Relaxed point defects in TaMg2Cu3O6 (C2/m)

Each is one defect in a periodic cell, named by the atoms that it adds and removes. Nearby atoms may have rearranged, and its site needn't be the most stable one. Unless it was free, the lattice is the bulk crystal's, which may come from another functional.

Mg in place of one O atom (Cu24Mg17O47Ta8, charge -2), loosely relaxed in r2SCAN:
96
Lattice="-10.6809 0 0.0003 1.7828 9.2387 -5.7262 1.7828 -9.2387 -5.7262" pbc="T T T"
Ta -7.127 0.017 -11.055
O -0.193 -0.019 -10.453
O 2.615 -1.637 -10.435
O -2.649 1.371 -10.407
Mg -3.492 -0.425 -9.284
Cu -5.856 0.05 -8.789
Cu -4.849 -2.818 -8.65
Cu -5.354 3.024 -8.655
Cu 0.01 -3.039 -8.594
Cu -7.936 -1.344 -8.602
Cu -0.212 -0.138 -8.581
Cu -7.917 1.412 -8.603
Cu -2.439 1.789 -8.573
Cu 0.005 3.074 -8.576
Cu -2.714 4.566 -8.606
Cu 2.641 4.562 -8.602
Cu -2.272 -2.299 -8.245
O -5.342 6.02 -6.865
O -5.339 -6.094 -6.79
O -0.055 -6.064 -6.78
O -7.979 -4.607 -6.788
O -5.347 -3.115 -6.814
O -8.089 -1.459 -6.75
O -5.181 0.025 -6.835
O -8.1 1.476 -6.752
O -2.672 1.496 -6.753
O -5.385 3.103 -6.826
O -7.969 4.6 -6.77
O -2.602 4.608 -6.775
O -0.018 6.068 -6.775
O -2.618 -4.623 -6.73
O -0.032 -3.104 -6.728
O 0.04 -0.006 -6.721
O -0.035 3.096 -6.742
O -2.669 -1.435 -6.545
Mg -6.219 7.658 -6.064
Mg -6.236 -7.647 -5.767
Ta -6.231 -4.574 -5.85
Mg -6.234 -1.501 -5.831
Mg -6.23 1.529 -5.83
Mg -3.574 3.075 -5.774
Mg -0.859 7.691 -5.75
Mg -0.903 -7.682 -5.726
Mg -3.57 -6.154 -5.678
Mg 1.773 -6.152 -5.745
Ta -0.896 -4.607 -5.746
Mg -3.578 -3.058 -5.66
Mg 1.763 -3.049 -5.7
Ta -3.574 0.029 -5.7
Ta 1.753 0.012 -5.701
Mg -0.892 1.54 -5.665
Mg 1.773 3.059 -5.717
Ta -6.236 4.601 -5.741
Ta -0.886 4.618 -5.736
Mg -3.572 6.143 -5.677
Mg -8.884 6.159 -5.738
Mg -0.897 -1.494 -5.579
O -4.5 7.831 -5.041
O -7.062 -6.042 -4.755
O -7.072 -3.11 -4.779
O -7.148 0.017 -4.768
O -4.525 4.556 -4.751
O -7.023 6.093 -4.774
O 0.802 -7.582 -4.715
O -1.763 -6.093 -4.68
O -4.551 -4.619 -4.712
O 0.824 -4.605 -4.706
O -1.754 -3.14 -4.677
O -4.507 -1.467 -4.711
O -4.455 1.538 -4.704
O -7.08 3.103 -4.734
O -1.766 3.147 -4.709
O 0.828 4.595 -4.714
O -1.722 6.098 -4.73
O 0.919 -1.474 -4.614
O -1.865 0.089 -4.583
O 0.92 1.487 -4.616
Cu -7.04 -3.175 -2.956
Cu -7.04 0.134 -2.954
Cu -1.686 -3.099 -2.858
Cu -4.554 -1.469 -2.902
Cu -4.52 1.646 -2.886
Cu -7.019 3.053 -2.898
Cu -1.753 3.078 -2.878
Cu -4.505 4.629 -2.879
Cu 0.78 4.612 -2.885
Cu 0.719 -1.368 -2.765
Cu -1.638 0.081 -2.738
Cu 0.779 1.4 -2.747
O -4.393 -1.555 -1.091
O -7.111 0.137 -1.137
O -4.473 1.604 -1.057
O -9.861 -1.395 -0.91
O -1.705 0.02 -0.89
O -9.832 1.413 -0.88
Ta -5.288 -0.03 -0.259

Mg in place of one O atom (Cu24Mg17O47Ta8, charge -4), loosely relaxed in r2SCAN:
96
Lattice="-10.6809 0 0.0003 1.7828 9.2387 -5.7262 1.7828 -9.2387 -5.7262" pbc="T T T"
Ta -7.074 -0.004 -11.081
Ta -1.66 0.061 -11.043
O -5.185 -0.117 -10.727
O 0.185 -0.062 -10.477
O -2.776 -1.618 -10.421
Mg -4.026 -0.371 -9.208
Cu -2.546 1.583 -9.067
Cu -0.474 2.728 -8.675
Cu -2.653 -4.536 -8.615
Cu 0.065 -3.081 -8.646
Cu -5.42 -3.034 -8.643
Cu -7.883 -1.555 -8.621
Cu -0.666 0.222 -8.566
Cu 2.617 1.637 -8.609
Cu -4.825 2.392 -8.648
Cu -2.665 4.025 -8.647
Cu -2.132 -1.804 -8.537
Cu -6.234 0.173 -8.34
O -0.036 6.09 -6.851
O -0.018 -6.027 -6.844
O -7.922 -4.558 -6.833
O -2.605 -4.547 -6.775
O -5.385 -3.064 -6.798
O 0.013 -3.048 -6.814
O -8.048 -1.43 -6.752
O 0.093 0.027 -6.754
O -5.372 3.09 -6.77
O -0.006 3.128 -6.79
O -7.929 4.585 -6.816
O -2.621 4.595 -6.803
O -5.343 6.041 -6.849
O -5.311 -6.089 -6.728
O -2.744 -1.441 -6.725
O -2.758 1.445 -6.679
O -8.071 1.522 -6.741
O -5.263 0.021 -6.617
O -2.738 -7.671 -6.547
Mg -6.172 7.697 -6.082
Ta -0.896 4.599 -5.869
Mg -6.238 -7.679 -5.846
Mg -0.832 -7.68 -5.79
Mg 1.798 -6.116 -5.809
Ta -0.865 -4.575 -5.756
Mg 1.792 -3.023 -5.784
Mg -0.901 1.544 -5.754
Ta -6.209 4.573 -5.802
Mg 1.804 6.141 -5.813
Mg -3.55 6.17 -5.759
Mg -0.848 7.698 -5.831
Ta -6.232 -4.595 -5.709
Mg -3.585 -3.013 -5.724
Mg -6.213 -1.502 -5.676
Mg -0.879 -1.491 -5.749
Ta 1.757 0.029 -5.734
Mg -3.561 3.062 -5.721
Mg 1.761 3.086 -5.713
Mg -3.507 -6.055 -5.637
Ta -3.547 0.047 -5.648
Mg -6.221 1.548 -5.642
O 0.873 -4.529 -4.764
O -1.727 -3.069 -4.76
O -1.734 3.136 -4.751
O 0.827 4.629 -4.767
O -7.064 6.048 -4.754
O 0.891 7.596 -4.764
O 0.877 -7.575 -4.742
O -7.114 -5.996 -4.742
O -1.559 -5.988 -4.721
O -4.538 -4.505 -4.737
O -7.107 -3.07 -4.748
O 0.913 -1.466 -4.691
O 0.902 1.503 -4.654
O -7.093 3.145 -4.689
O -4.51 4.617 -4.728
O -1.717 6.062 -4.746
O -4.427 -1.486 -4.592
O -7.215 0.036 -4.637
O -1.805 0.004 -4.632
O -4.42 1.517 -4.55
Cu 0.907 -4.577 -2.926
Cu -7.124 -3.063 -2.933
Cu -1.688 -3 -2.935
Cu 0.753 -1.491 -2.856
Cu -1.719 3.142 -2.93
Cu 0.889 4.737 -2.935
Cu -1.59 -0.01 -2.796
Cu -6.908 0.1 -2.804
Cu 0.796 1.461 -2.804
Cu -7.058 3.099 -2.844
Cu -4.541 -1.381 -2.75
Cu -4.549 1.502 -2.693
O -9.865 -1.513 -1.037
O -1.582 0.022 -0.968
O -6.825 0.117 -0.965
O -9.854 1.485 -0.966
O -4.504 -1.455 -0.909

Mg in place of one O atom (Cu24Mg17O47Ta8, charge +3, atomic moments summing to 0.6 μB), loosely relaxed in r2SCAN:
96
Lattice="-10.6809 0 0.0003 1.7828 9.2387 -5.7262 1.7828 -9.2387 -5.7262" pbc="T T T"
O -2.58 -1.456 -10.47
O -5.411 -0.007 -10.453
O -0.07 -0.047 -10.472
O 2.733 -1.515 -10.443
O 2.713 1.464 -10.424
Cu -1.982 1.428 -8.753
Cu -5.728 3.627 -8.66
Cu -5.347 -3.106 -8.622
Cu 0.047 -3.117 -8.643
Cu -7.96 -1.562 -8.61
Cu -2.625 -1.382 -8.634
Cu -5.553 -0.433 -8.642
Cu 0.03 -0.044 -8.637
Cu -7.963 1.508 -8.59
Cu -0.029 3.098 -8.646
Cu -2.599 4.468 -8.623
Mg -4.393 1.666 -7.955
O -0.035 -6.113 -6.778
O -7.909 -4.631 -6.785
O -2.574 -4.567 -6.813
O -5.364 -3.148 -6.789
O 0.004 -3.127 -6.812
O -8.002 -1.477 -6.779
O -2.698 -1.412 -6.793
O 0.112 0 -6.803
O -5.196 0.1 -6.845
O -7.989 1.474 -6.756
O -2.76 1.476 -6.829
O -5.321 3.083 -6.834
O -0.001 3.112 -6.815
O -2.574 4.548 -6.783
O -7.916 4.603 -6.796
O -5.334 6.126 -6.773
O 0.004 6.076 -6.806
O -5.346 -6.163 -6.714
Mg -6.351 -7.686 -5.824
Mg 1.768 -6.159 -5.754
Mg -3.508 -6.051 -5.822
Ta -0.856 -4.592 -5.782
Mg -8.873 -3.075 -5.771
Mg -3.536 -3.074 -5.79
Mg -6.219 -1.529 -5.774
Mg -0.843 -1.543 -5.794
Mg -0.845 1.544 -5.79
Mg -8.871 3.065 -5.753
Ta -6.219 4.621 -5.767
Ta -0.841 4.596 -5.773
Mg -8.872 6.145 -5.757
Mg -0.884 -7.686 -5.708
Ta -6.222 -4.61 -5.739
Ta -8.873 -0.003 -5.725
Mg -3.533 6.074 -5.739
Mg -0.817 7.637 -5.729
Mg -6.221 7.711 -5.735
Ta -3.488 -0.025 -5.617
Mg -6.239 1.532 -5.641
Mg -3.493 3.093 -5.606
O -1.728 -3.109 -4.751
O -4.434 -1.505 -4.763
O -1.725 6.074 -4.75
O -7.092 -6.112 -4.7
O -1.742 -6.075 -4.742
O -4.494 -4.628 -4.725
O 0.837 -4.6 -4.731
O -7.062 -3.136 -4.709
O 0.948 -1.49 -4.728
O -7.154 -0.018 -4.676
O -1.774 0.017 -4.72
O -4.402 1.484 -4.679
O 0.953 1.482 -4.731
O -1.676 3.102 -4.716
O -7.042 3.161 -4.698
O -4.508 4.602 -4.733
O 0.855 4.6 -4.735
O -7.046 6.084 -4.731
Cu 0.865 -4.566 -2.898
Cu -7.14 -3.065 -2.88
Cu -1.715 -3.094 -2.915
Cu 0.875 -1.552 -2.894
Cu -4.444 -1.472 -2.935
Cu -1.738 0.012 -2.875
Cu 0.846 1.554 -2.904
Cu -1.687 3.062 -2.881
Cu -9.77 4.579 -2.897
Cu -4.44 4.635 -2.907
Cu -7.027 0.076 -2.831
Cu -4.536 1.476 -2.824
Cu -7.088 3.062 -2.846
O -4.414 -1.601 -1.107
O -9.814 -1.489 -1.058
O -9.881 1.482 -1.07
O -1.747 -0.018 -1.038
O -7.028 0.094 -0.958
O -4.552 1.516 -0.954
Ta -5.233 -0.166 -0.186
Ta -0.026 -0.013 -0.042

Mg in place of one O atom (Cu24Mg17O47Ta8, charge +1, atomic moments summing to 0.7 μB), loosely relaxed in r2SCAN:
96
Lattice="-10.6809 0 0.0003 1.7828 9.2387 -5.7262 1.7828 -9.2387 -5.7262" pbc="T T T"
Ta 3.478 0 -11.196
O -0.14 0 -10.418
O -2.692 -1.415 -10.315
O -2.693 1.412 -10.308
Cu -5.948 -0.001 -8.896
Mg -3.496 0.023 -8.707
Cu -5.37 -3.062 -8.636
Cu 0.036 -3.113 -8.623
Cu -2.318 -2.196 -8.574
Cu 2.662 -1.462 -8.614
Cu 0.038 -0.001 -8.587
Cu 2.662 1.462 -8.613
Cu -2.296 2.224 -8.572
Cu -5.374 3.058 -8.638
Cu 0.045 3.118 -8.623
O -2.722 -1.416 -6.865
O -5.158 -0.001 -6.923
O -2.726 1.405 -6.878
O -5.38 -6.11 -6.776
O -0.079 -6.067 -6.824
O -7.971 -4.607 -6.794
O -2.62 -4.612 -6.805
O -5.389 -3.12 -6.807
O -0.039 -3.109 -6.786
O -8.069 -1.457 -6.76
O -8.069 1.456 -6.759
O -5.389 3.119 -6.809
O -0.039 3.109 -6.787
O -7.971 4.607 -6.793
O -2.619 4.611 -6.806
O -5.38 6.109 -6.776
O -0.079 6.066 -6.822
O 0.092 -0.001 -6.746
Mg -0.935 -7.683 -5.783
Mg 1.75 -6.16 -5.775
Mg -3.59 -6.127 -5.753
Ta -6.263 -4.593 -5.778
Ta -0.895 -4.606 -5.756
Mg -3.577 -3.07 -5.795
Mg -6.231 -1.519 -5.823
Mg -6.231 1.518 -5.822
Mg -3.578 3.067 -5.798
Ta -6.262 4.593 -5.777
Ta -0.896 4.606 -5.753
Mg -3.591 6.127 -5.754
Mg 1.751 6.159 -5.774
Mg -0.935 7.682 -5.783
Mg -6.255 -7.653 -5.748
Mg 1.766 -3.054 -5.735
Mg -0.889 -1.518 -5.741
Ta -3.579 -0.002 -5.676
Mg -0.889 1.516 -5.745
Mg 1.766 3.053 -5.735
Mg -6.254 7.652 -5.747
Ta -8.899 -0.001 -5.649
O -1.782 -3.105 -4.765
O -1.784 3.1 -4.769
O 0.779 -7.618 -4.727
O -7.102 -6.062 -4.736
O -1.784 -6.081 -4.736
O -4.535 -4.594 -4.742
O 0.799 -4.603 -4.734
O -7.083 -3.121 -4.73
O -4.441 -1.499 -4.738
O -7.132 0 -4.713
O -1.857 0.001 -4.694
O -4.438 1.497 -4.739
O -7.082 3.119 -4.73
O -4.534 4.594 -4.742
O 0.8 4.602 -4.734
O -7.101 6.061 -4.735
O -1.785 6.08 -4.735
O 0.779 7.617 -4.727
O 0.915 -1.488 -4.642
O 0.915 1.486 -4.644
Cu 0.846 -4.635 -2.9
Cu -4.46 -4.548 -2.911
Cu -7.115 -3.056 -2.891
Cu -1.804 -3.081 -2.926
Cu -4.524 -1.551 -2.892
Cu -7.148 -0.001 -2.852
Cu -4.521 1.549 -2.892
Cu -7.115 3.056 -2.891
Cu -1.805 3.074 -2.928
Cu -4.458 4.556 -2.91
Cu 0.849 4.633 -2.9
Cu 0.856 -1.408 -2.776
Cu -1.711 0.002 -2.829
Cu 0.855 1.407 -2.777
O -4.558 -1.498 -1.04
O -7.122 0 -0.98
O -1.753 0 -0.974
O -4.559 1.498 -1.04
O -9.841 -1.402 -0.907
O -9.841 1.401 -0.908
Ta -5.36 0 -0.037

Mg in place of one O atom (Cu24Mg17O47Ta8, charge -1, atomic moments summing to 0.7 μB), loosely relaxed in r2SCAN:
96
Lattice="-10.6809 0 0.0003 1.7828 9.2387 -5.7262 1.7828 -9.2387 -5.7262" pbc="T T T"
Ta -7.133 0.017 -11.127
O 2.625 -1.607 -10.421
O -0.193 -0.013 -10.449
O -2.675 1.363 -10.396
O 2.597 1.628 -10.426
Mg -3.469 -0.436 -9.229
Cu -5.865 0.044 -8.792
Cu -4.851 -2.828 -8.652
Cu -5.35 3.054 -8.654
Cu 0.007 -3.057 -8.591
Cu -7.992 -1.406 -8.592
Cu -0.181 -0.108 -8.583
Cu -7.954 1.487 -8.596
Cu -2.439 1.803 -8.572
Cu -0.005 3.082 -8.575
Cu -2.706 4.579 -8.604
Cu 2.64 4.568 -8.598
Cu -2.292 -2.352 -8.241
O -5.331 6.014 -6.862
O -5.336 -6.088 -6.791
O -0.05 -6.073 -6.769
O -7.977 -4.612 -6.787
O -5.352 -3.115 -6.817
O -8.08 -1.465 -6.751
O -5.193 0.022 -6.85
O -8.086 1.483 -6.756
O -2.675 1.499 -6.755
O -5.386 3.106 -6.827
O -7.967 4.605 -6.77
O -2.594 4.615 -6.773
O -0.013 6.078 -6.767
O -2.613 -4.629 -6.733
O -0.035 -3.108 -6.732
O 0.055 0 -6.728
O -0.035 3.104 -6.74
O -2.665 -1.424 -6.57
Mg -6.207 7.634 -6.062
Mg -6.224 -7.625 -5.78
Ta -6.227 -4.568 -5.846
Mg -6.229 -1.506 -5.819
Mg -6.224 1.535 -5.819
Mg -3.572 3.077 -5.775
Mg -0.91 -7.678 -5.726
Mg -3.572 -6.149 -5.68
Mg 1.776 -6.146 -5.734
Ta -0.897 -4.607 -5.737
Mg -3.574 -3.055 -5.666
Mg 1.766 -3.06 -5.703
Ta -3.575 0.028 -5.707
Ta 1.758 0.014 -5.7
Mg -0.893 1.544 -5.671
Mg 1.775 3.072 -5.72
Ta -6.234 4.6 -5.738
Ta -0.887 4.62 -5.732
Mg -3.573 6.141 -5.674
Mg -8.884 6.155 -5.728
Mg -0.868 7.69 -5.75
Mg -0.896 -1.495 -5.597
O -4.509 7.83 -5.011
O -7.062 -6.049 -4.755
O -7.073 -3.112 -4.776
O -7.15 0.019 -4.767
O -7.024 6.103 -4.779
O -1.767 -6.099 -4.679
O -4.549 -4.615 -4.711
O 0.822 -4.608 -4.701
O -1.752 -3.136 -4.677
O -4.498 -1.463 -4.715
O -4.45 1.533 -4.707
O -7.082 3.105 -4.733
O -1.76 3.15 -4.702
O -4.524 4.552 -4.749
O 0.829 4.601 -4.709
O -1.724 6.104 -4.722
O 0.927 -1.468 -4.63
O -1.86 0.08 -4.594
O 0.928 1.483 -4.629
Cu -7.033 -3.173 -2.952
Cu -1.701 -3.112 -2.856
Cu -4.551 -1.485 -2.904
Cu -7.063 0.13 -2.946
Cu -4.524 1.656 -2.889
Cu -7.023 3.057 -2.899
Cu -1.763 3.091 -2.87
Cu -4.511 4.587 -2.88
Cu 0.793 4.593 -2.882
Cu 0.763 -1.385 -2.78
Cu -1.663 0.075 -2.756
Cu 0.811 1.422 -2.761
O -4.409 -1.543 -1.089
O -7.119 0.125 -1.125
O -4.489 1.592 -1.057
O -9.856 -1.394 -0.922
O -1.713 0.023 -0.91
O -9.83 1.415 -0.891
Ta -5.296 -0.03 -0.238

Mg in place of one O atom (Cu24Mg17O47Ta8, charge -3, atomic moments summing to 0.7 μB), loosely relaxed in r2SCAN:
96
Lattice="-10.6809 0 0.0003 1.7828 9.2387 -5.7262 1.7828 -9.2387 -5.7262" pbc="T T T"
Ta -7.064 0.009 -11.081
Ta -1.657 0.036 -11.074
O -5.164 -0.083 -10.693
O 0.182 -0.031 -10.487
O -2.776 -1.593 -10.414
Mg -4.015 -0.349 -9.163
Cu -2.505 1.616 -8.964
Cu -2.651 -4.528 -8.625
Cu 2.667 -4.509 -8.649
Cu -5.407 -3.06 -8.637
Cu 0.065 -3.089 -8.63
Cu -7.913 -1.578 -8.612
Cu -0.624 0.205 -8.587
Cu 2.586 1.665 -8.613
Cu -4.843 2.482 -8.642
Cu -0.286 2.848 -8.641
Cu -2.678 4.104 -8.644
Cu -2.119 -1.804 -8.539
Cu -6.268 0.181 -8.359
O -5.321 -6.085 -6.751
O -0.036 -6.028 -6.833
O -7.93 -4.57 -6.817
O -2.595 -4.541 -6.788
O -5.385 -3.084 -6.793
O -0.003 -3.068 -6.796
O -8.048 -1.445 -6.751
O 0.095 0.025 -6.757
O -5.368 3.097 -6.778
O -0.027 3.108 -6.775
O -7.937 4.59 -6.805
O -2.609 4.593 -6.799
O -5.348 6.053 -6.841
O -0.034 6.078 -6.836
O -2.741 -1.446 -6.737
O -5.251 0.013 -6.659
O -2.739 1.439 -6.725
O -8.079 1.518 -6.747
O -2.748 -7.694 -6.573
Mg -6.178 7.701 -6.053
Mg -6.242 -7.679 -5.892
Mg -0.836 -7.687 -5.82
Mg 1.793 -6.123 -5.805
Mg 1.786 -3.034 -5.767
Ta -6.211 4.577 -5.8
Ta -0.899 4.608 -5.829
Mg 1.806 6.148 -5.8
Mg -3.557 6.165 -5.764
Mg -0.838 7.702 -5.826
Mg -3.524 -6.06 -5.719
Ta -6.237 -4.6 -5.703
Ta -0.873 -4.581 -5.742
Mg -3.584 -3.018 -5.724
Mg -6.211 -1.507 -5.689
Mg -0.881 -1.494 -5.743
Ta -3.545 0.043 -5.664
Ta 1.76 0.023 -5.732
Mg -6.219 1.544 -5.664
Mg -0.897 1.535 -5.732
Mg -3.559 3.062 -5.731
Mg 1.763 3.081 -5.71
O 0.825 4.622 -4.756
O 0.86 -7.577 -4.745
O -7.094 -6.037 -4.749
O -1.659 -6.015 -4.733
O 0.853 -4.556 -4.749
O -4.522 -4.544 -4.744
O -7.101 -3.084 -4.739
O -1.731 -3.078 -4.749
O 0.915 -1.468 -4.684
O -7.204 0.032 -4.655
O 0.908 1.495 -4.653
O -7.086 3.141 -4.702
O -1.742 3.13 -4.743
O -4.508 4.621 -4.735
O -7.06 6.055 -4.748
O -1.722 6.07 -4.734
O 0.896 7.61 -4.747
O -4.422 -1.483 -4.608
O -1.813 0.004 -4.64
O -4.413 1.513 -4.581
Cu 0.87 -4.591 -2.911
Cu -7.118 -3.059 -2.924
Cu -1.683 -3.003 -2.922
Cu -7.064 3.099 -2.863
Cu -1.734 3.131 -2.921
Cu 0.757 -1.48 -2.843
Cu -4.532 -1.38 -2.761
Cu -1.602 -0.017 -2.802
Cu -6.905 0.093 -2.818
Cu 0.794 1.457 -2.808
Cu -4.555 1.492 -2.721
O -9.862 -1.49 -1.018
O -1.577 0.012 -0.972
O -6.83 0.108 -0.974
O -9.865 1.476 -0.97
O -4.498 -1.463 -0.911

Mg in place of one O atom (Cu24Mg17O47Ta8, charge -5, atomic moments summing to 0.7 μB), loosely relaxed in r2SCAN:
96
Lattice="-10.6809 0 0.0003 1.7828 9.2387 -5.7262 1.7828 -9.2387 -5.7262" pbc="T T T"
Ta -7.062 0.003 -11.061
Ta -1.651 0.044 -11.06
O -5.175 -0.145 -10.678
O 0.194 -0.048 -10.476
O -2.768 -1.618 -10.427
Mg -3.965 -0.322 -9.169
Cu -2.55 1.653 -9.23
Cu 2.669 -4.466 -8.659
Cu -0.502 2.754 -8.657
Cu -2.657 -4.535 -8.614
Cu 0.098 -3.066 -8.635
Cu -5.434 -3.041 -8.649
Cu -7.875 -1.522 -8.626
Cu -0.728 0.258 -8.555
Cu 2.606 1.634 -8.61
Cu -4.765 2.372 -8.645
Cu -2.695 3.983 -8.636
Cu -2.094 -1.815 -8.543
Cu -6.214 0.207 -8.38
O -5.345 6.037 -6.852
O -0.01 -6.024 -6.837
O -2.608 -4.559 -6.775
O -7.941 -4.546 -6.833
O -5.392 -3.051 -6.813
O 0.01 -3.049 -6.803
O -8.067 -1.425 -6.757
O -0.012 3.128 -6.771
O -7.936 4.588 -6.814
O -2.619 4.614 -6.782
O -0.031 6.092 -6.848
O -5.322 -6.088 -6.743
O -2.751 -1.446 -6.734
O 0.076 0.04 -6.747
O -8.092 1.527 -6.74
O -5.385 3.088 -6.742
O -2.709 -7.69 -6.581
O -5.253 0.017 -6.644
O -2.738 1.444 -6.599
Mg -6.165 7.696 -6.066
Ta -0.902 4.607 -5.861
Mg -6.188 -7.7 -5.803
Mg -0.828 -7.684 -5.791
Mg 1.807 -6.112 -5.808
Mg 1.79 -3.024 -5.777
Mg -0.887 -1.494 -5.751
Ta -6.21 4.575 -5.807
Mg 1.805 6.147 -5.813
Mg -3.543 6.17 -5.761
Mg -0.845 7.708 -5.832
Ta -6.229 -4.6 -5.712
Ta -0.874 -4.581 -5.746
Mg -3.596 -3.021 -5.739
Mg -6.22 -1.501 -5.707
Ta 1.746 0.03 -5.737
Mg -6.228 1.547 -5.658
Mg -0.907 1.545 -5.718
Mg -3.565 3.06 -5.724
Mg 1.753 3.089 -5.703
Mg -3.516 -6.094 -5.642
Ta -3.549 0.041 -5.645
O -4.547 -4.499 -4.752
O 0.864 -4.526 -4.757
O -7.107 -3.059 -4.758
O -1.739 -3.072 -4.761
O 0.83 4.64 -4.762
O -7.071 6.042 -4.751
O 0.893 7.597 -4.769
O 0.878 -7.563 -4.745
O -7.129 -5.968 -4.747
O -1.559 -6 -4.723
O 0.905 -1.466 -4.687
O -7.214 0.033 -4.664
O -7.107 3.142 -4.695
O -1.737 3.149 -4.732
O -4.512 4.623 -4.725
O -1.71 6.081 -4.736
O -4.44 -1.499 -4.612
O -1.805 -0.028 -4.615
O -4.446 1.506 -4.557
O 0.9 1.502 -4.632
Cu 0.893 -4.588 -2.922
Cu -7.089 -3.036 -2.938
Cu -1.705 -2.999 -2.934
Cu -7.086 3.107 -2.855
Cu -1.715 3.158 -2.918
Cu 0.755 -1.481 -2.848
Cu -4.544 -1.425 -2.774
Cu -1.59 -0.041 -2.786
Cu -6.904 0.051 -2.828
Cu 0.812 1.446 -2.778
Cu -4.546 1.462 -2.708
O -9.851 -1.509 -1.029
O -1.569 0.025 -0.962
O -6.842 0.082 -0.995
O -4.49 -1.474 -0.94
O -9.819 1.473 -0.937

Mg in place of one Cu atom (Cu23Mg17O48Ta8, charge +1), loosely relaxed in r2SCAN:
96
Lattice="-10.6809 0 0.0003 1.7828 9.2387 -5.7262 1.7828 -9.2387 -5.7262" pbc="T T T"
O -2.635 -1.491 -10.427
O 2.709 -1.487 -10.42
O -5.414 -0.007 -10.415
O -0.068 -0.004 -10.424
O -2.635 1.477 -10.422
O 2.711 1.489 -10.404
Cu 2.674 -4.595 -8.591
Cu -5.359 -3.091 -8.592
Cu 0.029 -3.091 -8.589
Cu 2.673 -1.62 -8.591
Cu -2.667 -1.521 -8.591
Cu -5.273 -0.049 -8.59
Cu -0.061 -0.048 -8.592
Cu -2.665 1.508 -8.591
Mg -8.002 2.019 -8.592
Cu -5.286 3.129 -8.593
Cu -0.048 3.124 -8.588
O -0.036 -6.111 -6.762
O -7.942 -4.616 -6.756
O -2.61 -4.63 -6.752
O -5.374 -3.137 -6.756
O -0.02 -3.137 -6.752
O -8.043 -1.486 -6.762
O -2.698 -1.491 -6.754
O -5.265 -0.005 -6.758
O 0.081 -0.006 -6.767
O -8.044 1.49 -6.779
O -2.698 1.478 -6.759
O -5.389 3.131 -6.768
O -0.019 3.131 -6.76
O -7.937 4.599 -6.765
O -2.599 4.614 -6.759
O -5.383 6.09 -6.755
O -0.035 6.099 -6.759
O -5.377 -6.111 -6.747
Mg 1.788 -6.162 -5.783
Ta -0.896 -4.616 -5.762
Mg -6.232 -7.706 -5.72
Mg -0.892 -7.709 -5.738
Mg -3.562 -6.169 -5.715
Ta -6.223 -4.618 -5.735
Mg -8.892 -3.084 -5.72
Mg -3.558 -3.082 -5.722
Mg -6.225 -1.541 -5.728
Mg -0.885 -1.541 -5.724
Ta -8.892 -0.006 -5.727
Ta -3.552 -0.006 -5.718
Mg -6.225 1.529 -5.716
Mg -0.884 1.532 -5.734
Mg -8.904 3.076 -5.673
Mg -3.554 3.069 -5.74
Ta -6.221 4.621 -5.691
Ta -0.894 4.62 -5.718
Mg -3.559 6.157 -5.732
Mg 1.775 6.154 -5.736
Mg -6.232 7.697 -5.732
Mg -0.892 7.698 -5.727
Ta 1.777 9.231 -5.729
O -7.098 -6.107 -4.695
O -1.727 -6.108 -4.687
O -4.517 -4.625 -4.695
O 0.821 -4.64 -4.689
O -7.082 -3.139 -4.695
O -1.734 -3.148 -4.699
O -4.411 -1.491 -4.699
O 0.932 -1.489 -4.7
O -7.183 -0.005 -4.704
O -1.838 -0.005 -4.699
O -4.411 1.484 -4.702
O 0.924 1.473 -4.699
O -7.081 3.126 -4.693
O -1.74 3.126 -4.708
O -4.506 4.608 -4.702
O 0.826 4.622 -4.699
O -7.097 6.102 -4.703
O -1.742 6.102 -4.699
Cu -4.45 -4.617 -2.864
Cu 0.891 -4.508 -2.864
Cu -7.119 -3.084 -2.862
Cu -1.779 -3.082 -2.866
Cu -4.45 -1.529 -2.865
Cu 0.891 -1.527 -2.865
Cu -7.125 -0.001 -2.866
Cu -1.777 0 -2.862
Cu -4.449 1.533 -2.865
Cu 0.891 1.505 -2.864
Cu -7.108 3.08 -2.855
Cu -1.791 3.076 -2.874
Cu -4.45 4.594 -2.864
O -9.831 -1.49 -1.03
O -4.488 -1.492 -1.031
O -7.062 -0.005 -1.03
O -1.715 -0.005 -1.024
O -9.823 1.474 -1.029
O -4.488 1.485 -1.028
Ta -5.346 -0.006 -0.012
